Relaxed structures: Ama2 Sr2GeSe4(100) on R-3m Sb2Te3(0001)

4 cells of Sr2GeSe4(100) on 10 of Sb2Te3(0001), with [001] along [10-10]; the film is strained by +1.4% and −0.3% in the plane and +0.0% along its normal. The learned potential PET-MAD placed the film on the substrate, for up to three pairs of terminations. DFT then relaxed up to 6 Å on each side of the interface, with the rest of the substrate held and the rest of the film rigid, and the same atoms of each slab alone.

The interface (16 Ge, 60 Sb, 64 Se, 32 Sr and 90 Te atoms), relaxed in r2SCAN+rVV10:
262
Lattice="0 7.4168 0 -21.4103 0 0 0 0 64" pbc="T T F"
Te -21.406 0 6.831
Te -17.124 0 6.831
Te -12.842 0 6.831
Te -8.559 0 6.831
Te -4.277 0 6.831
Te -19.265 3.709 6.831
Te -14.982 3.709 6.831
Te -10.7 3.709 6.831
Te -6.418 3.709 6.831
Te -2.136 3.709 6.831
Sb -19.265 1.239 8.523
Sb -14.983 1.239 8.523
Sb -10.701 1.239 8.523
Sb -6.419 1.239 8.523
Sb -2.137 1.239 8.523
Sb -21.406 4.948 8.523
Sb -17.124 4.948 8.523
Sb -12.842 4.948 8.523
Sb -8.56 4.948 8.523
Sb -4.278 4.948 8.523
Te -17.126 2.474 10.495
Te -12.844 2.474 10.495
Te -8.562 2.474 10.495
Te -4.28 2.474 10.495
Te 0.002 2.474 10.495
Te -19.267 6.183 10.495
Te -14.985 6.183 10.495
Te -10.703 6.183 10.495
Te -6.421 6.183 10.495
Te -2.139 6.183 10.495
Sb -17.128 0 12.462
Sb -12.846 0 12.462
Sb -8.564 0 12.462
Sb -4.282 0 12.462
Sb 0 0 12.462
Sb -19.269 3.708 12.462
Sb -14.987 3.708 12.462
Sb -10.705 3.708 12.462
Sb -6.423 3.708 12.462
Sb -2.141 3.708 12.462
Te -19.269 1.236 14.163
Te -14.987 1.236 14.163
Te -10.705 1.236 14.163
Te -6.423 1.236 14.163
Te -2.141 1.236 14.163
Te -17.128 4.944 14.163
Te -12.846 4.944 14.163
Te -8.564 4.944 14.163
Te -4.282 4.944 14.163
Te 0 4.944 14.163
Te -17.128 2.472 17.192
Te -12.846 2.472 17.192
Te -8.564 2.472 17.192
Te -4.282 2.472 17.192
Te 0 2.472 17.192
Te -19.269 6.181 17.192
Te -14.987 6.181 17.192
Te -10.705 6.181 17.192
Te -6.423 6.181 17.192
Te -2.141 6.181 17.192
Sb -17.128 0 18.893
Sb -12.846 0 18.893
Sb -8.564 0 18.893
Sb -4.282 0 18.893
Sb 0 0 18.893
Sb -19.269 3.708 18.893
Sb -14.987 3.708 18.893
Sb -10.705 3.708 18.893
Sb -6.423 3.708 18.893
Sb -2.141 3.708 18.893
Te -19.269 1.236 20.867
Te -14.987 1.236 20.867
Te -10.705 1.236 20.867
Te -6.423 1.236 20.867
Te -2.141 1.236 20.867
Te -17.128 4.944 20.867
Te -12.846 4.944 20.867
Te -8.564 4.944 20.867
Te -4.282 4.944 20.867
Te 0 4.944 20.867
Sb -17.128 2.472 22.841
Sb -12.846 2.472 22.841
Sb -8.564 2.472 22.841
Sb -4.282 2.472 22.841
Sb 0 2.472 22.841
Sb -19.269 6.181 22.841
Sb -14.987 6.181 22.841
Sb -10.705 6.181 22.841
Sb -6.423 6.181 22.841
Sb -2.141 6.181 22.841
Te -17.128 0 24.542
Te -12.846 0 24.542
Te -8.564 0 24.542
Te -4.282 0 24.542
Te 0 0 24.542
Te -19.269 3.708 24.542
Te -14.987 3.708 24.542
Te -10.705 3.708 24.542
Te -6.423 3.708 24.542
Te -2.141 3.708 24.542
Te -19.269 1.236 27.571
Te -14.987 1.236 27.571
Te -10.705 1.236 27.571
Te -6.423 1.236 27.571
Te -2.141 1.236 27.571
Te -17.128 4.944 27.571
Te -12.846 4.944 27.571
Te -8.564 4.944 27.571
Te -4.282 4.944 27.571
Te 0 4.944 27.571
Sb -17.128 2.472 29.272
Sb -12.846 2.472 29.272
Sb -8.564 2.472 29.272
Sb -4.282 2.472 29.272
Sb 0 2.472 29.272
Sb -19.269 6.181 29.272
Sb -14.987 6.181 29.272
Sb -10.705 6.181 29.272
Sb -6.423 6.181 29.272
Sb -2.141 6.181 29.272
Te -12.837 0.037 31.241
Te -14.991 3.713 31.246
Te -10.69 3.706 31.215
Te -17.131 7.383 31.224
Te -4.299 7.409 31.21
Te -19.275 3.688 31.26
Te -6.439 3.703 31.321
Te -2.146 3.714 31.255
Te -21.405 7.401 31.263
Te -8.549 7.394 31.298
Sb -12.849 5.076 33.144
Sb -19.208 1.144 33.246
Sb -15.044 1.241 33.217
Sb -2.148 1.235 33.163
Sb -21.366 4.988 33.236
Sb -10.657 1.227 33.264
Sb -6.477 1.167 33.303
Sb -17.151 4.875 33.275
Sb -8.511 4.894 33.288
Sb -4.314 4.935 33.257
Te -21.378 2.405 34.824
Te -12.898 2.556 34.77
Te -4.276 2.506 34.939
Te -14.966 6.149 34.892
Te -2.118 6.164 34.944
Te -17.127 2.436 34.986
Te -8.537 2.423 35.019
Te -19.258 6.136 35.002
Te -6.45 6.117 35.007
Te -10.762 6.225 34.993
Sr -1.969 1.318 37.378
Sr -12.566 0.986 37.591
Se -15.58 0.234 37.84
Se -4.859 0.243 37.842
Se -10.434 3.348 37.907
Se -21.154 3.626 37.868
Se -8.33 6.214 39.215
Se -18.902 6.314 39.328
Se -6.49 3.435 39.485
Se -17.303 3.308 39.573
Ge -10.293 5 39.629
Ge -20.94 5.191 39.636
Ge -15.66 1.641 39.747
Ge -4.908 1.714 39.704
Se -13.568 2.782 39.676
Se -2.805 2.834 39.712
Se -1.203 6.917 39.684
Sr -14.968 5.412 39.884
Sr -4.082 5.516 39.912
Se -12.056 6.589 39.858
Sr -19.894 1.665 40.008
Sr -8.922 1.627 40.069
Se -15.776 0.326 41.721
Se -5.132 0.39 41.68
Se -10.224 3.877 41.707
Se -21.039 4.016 41.699
Sr -18.11 5.147 42.149
Sr -7.384 5.173 42.106
Sr -12.694 1.332 42.199
Sr -1.996 1.35 42.223
Se -20.394 0.244 42.832
Se -9.689 0.244 42.832
Se -15.041 3.952 42.832
Se -4.336 3.952 42.832
Ge -20.424 1.575 44.781
Ge -9.719 1.575 44.781
Sr -16.017 1.718 44.783
Sr -5.312 1.718 44.783
Se -11.826 2.685 44.78
Se -1.121 2.685 44.78
Se -18.794 3.292 44.781
Se -8.089 3.292 44.781
Ge -15.072 5.283 44.781
Ge -4.367 5.283 44.781
Sr -21.369 5.426 44.783
Sr -10.664 5.426 44.783
Se -17.179 6.393 44.78
Se -6.474 6.393 44.78
Se -13.442 7.001 44.781
Se -2.737 7.001 44.781
Se -20.393 0.247 46.734
Se -9.688 0.247 46.734
Se -15.041 3.955 46.734
Se -4.336 3.955 46.734
Sr -12.701 1.332 47.355
Sr -1.996 1.332 47.355
Sr -18.054 5.04 47.355
Sr -7.349 5.04 47.355
Se -15.719 0.246 47.98
Se -5.014 0.246 47.98
Se -21.072 3.954 47.98
Se -10.366 3.954 47.98
Ge -15.666 1.587 49.927
Ge -4.961 1.587 49.927
Sr -20.074 1.728 49.928
Sr -9.369 1.728 49.928
Se -13.56 2.701 49.928
Se -2.855 2.701 49.928
Se -17.293 3.297 49.924
Se -6.588 3.297 49.924
Ge -21.019 5.295 49.927
Ge -10.313 5.295 49.927
Sr -14.722 5.436 49.928
Sr -4.016 5.436 49.928
Se -18.913 6.409 49.928
Se -8.207 6.409 49.928
Se -11.94 7.006 49.924
Se -1.235 7.006 49.924
Se -15.72 0.247 51.874
Se -5.015 0.247 51.874
Se -21.073 3.956 51.874
Se -10.368 3.956 51.874
Sr -18.07 5.017 52.492
Sr -7.365 5.017 52.492
Sr -12.656 1.439 52.572
Sr -1.951 1.439 52.572
Se -20.466 0.258 53.035
Se -9.761 0.258 53.035
Se -14.976 4.067 53.041
Se -4.27 4.067 53.041
Sr -11.014 5.35 54.661
Sr -0.308 5.35 54.661
Sr -15.847 1.798 54.872
Sr -5.141 1.798 54.872
Se -17.22 6.571 54.936
Se -6.514 6.571 54.936
Se -18.813 3.064 55.034
Se -8.108 3.064 55.034
Ge -15.144 5.393 55.013
Ge -4.439 5.393 55.013
Ge -20.514 1.38 55.119
Ge -9.808 1.38 55.119
Se -13.526 7.069 55.163
Se -2.821 7.069 55.163
Se -11.818 2.551 55.392
Se -1.113 2.551 55.392
Se -15.288 4.033 56.939
Se -4.583 4.033 56.939
Se -20.388 7.184 56.853
Se -9.682 7.184 56.853
Sr -18.191 5.04 57.164
Sr -7.486 5.04 57.164

The strained slab of Ama2 Sr2GeSe4(100) alone (16 Ge, 64 Se and 32 Sr atoms), relaxed in r2SCAN+rVV10:
112
Lattice="0 7.4168 0 -21.4103 0 0 0 0 33.6" pbc="T T F"
Sr -12.567 1.303 6.979
Sr -1.863 1.312 6.973
Se -15.456 0.312 7.217
Se -4.749 0.315 7.218
Se -10.363 3.445 7.309
Se -21.069 3.453 7.303
Se -18.914 6.239 8.753
Se -8.218 6.239 8.751
Se -17.212 3.351 8.99
Se -6.5 3.362 8.986
Ge -20.925 5.068 9.037
Ge -10.226 5.064 9.04
Ge -15.582 1.674 9.145
Ge -4.873 1.681 9.144
Se -11.94 6.748 9.131
Se -1.223 6.761 9.127
Se -13.504 2.852 9.211
Se -2.794 2.854 9.211
Sr -14.889 5.496 9.271
Sr -4.172 5.502 9.275
Sr -19.731 1.627 9.479
Sr -9.012 1.631 9.484
Se -15.761 0.34 11.118
Se -5.058 0.345 11.117
Se -20.978 3.939 11.125
Se -10.27 3.937 11.128
Sr -18.07 5.126 11.576
Sr -7.365 5.131 11.574
Sr -12.664 1.296 11.655
Sr -1.958 1.298 11.657
Se -20.376 0.229 12.277
Se -9.671 0.229 12.277
Se -15.024 3.938 12.277
Se -4.318 3.938 12.277
Ge -20.406 1.561 14.227
Ge -9.701 1.561 14.227
Sr -15.999 1.704 14.229
Sr -5.294 1.704 14.229
Se -11.809 2.671 14.226
Se -1.103 2.671 14.226
Se -18.777 3.278 14.227
Se -8.072 3.278 14.227
Ge -15.054 5.269 14.227
Ge -4.349 5.269 14.227
Sr -21.352 5.412 14.229
Sr -10.647 5.412 14.229
Se -17.161 6.379 14.226
Se -6.456 6.379 14.226
Se -13.424 6.986 14.227
Se -2.719 6.986 14.227
Se -20.376 0.232 16.179
Se -9.67 0.232 16.179
Se -15.023 3.941 16.179
Se -4.318 3.941 16.179
Sr -12.684 1.317 16.801
Sr -1.978 1.317 16.801
Sr -18.036 5.026 16.801
Sr -7.331 5.026 16.801
Se -15.701 0.231 17.426
Se -4.996 0.231 17.426
Se -21.054 3.94 17.426
Se -10.348 3.94 17.426
Ge -15.648 1.572 19.373
Ge -4.943 1.572 19.373
Sr -20.056 1.713 19.373
Sr -9.351 1.713 19.373
Se -13.542 2.687 19.373
Se -2.837 2.687 19.373
Se -17.275 3.283 19.37
Se -6.57 3.283 19.37
Ge -21.001 5.281 19.373
Ge -10.296 5.281 19.373
Sr -14.704 5.422 19.373
Sr -3.998 5.422 19.373
Se -18.895 6.395 19.373
Se -8.19 6.395 19.373
Se -11.922 6.991 19.37
Se -1.217 6.991 19.37
Se -15.703 0.233 21.32
Se -4.997 0.233 21.32
Se -21.055 3.941 21.32
Se -10.35 3.941 21.32
Sr -18.053 5.002 21.937
Sr -7.348 5.002 21.937
Sr -12.639 1.425 22.018
Sr -1.933 1.425 22.018
Se -20.448 0.243 22.48
Se -9.743 0.243 22.48
Se -14.958 4.053 22.487
Se -4.253 4.053 22.487
Sr -10.996 5.335 24.107
Sr -0.291 5.335 24.107
Sr -15.829 1.784 24.317
Sr -5.124 1.784 24.317
Se -17.202 6.557 24.382
Se -6.497 6.557 24.382
Se -18.795 3.05 24.48
Se -8.09 3.05 24.48
Ge -15.126 5.379 24.459
Ge -4.421 5.379 24.459
Ge -20.496 1.366 24.565
Ge -9.791 1.366 24.565
Se -13.508 7.055 24.608
Se -2.803 7.055 24.608
Se -11.8 2.537 24.837
Se -1.095 2.537 24.837
Se -20.37 7.17 26.299
Se -9.665 7.17 26.299
Se -15.271 4.018 26.384
Se -4.565 4.018 26.384
Sr -18.173 5.025 26.609
Sr -7.468 5.025 26.609
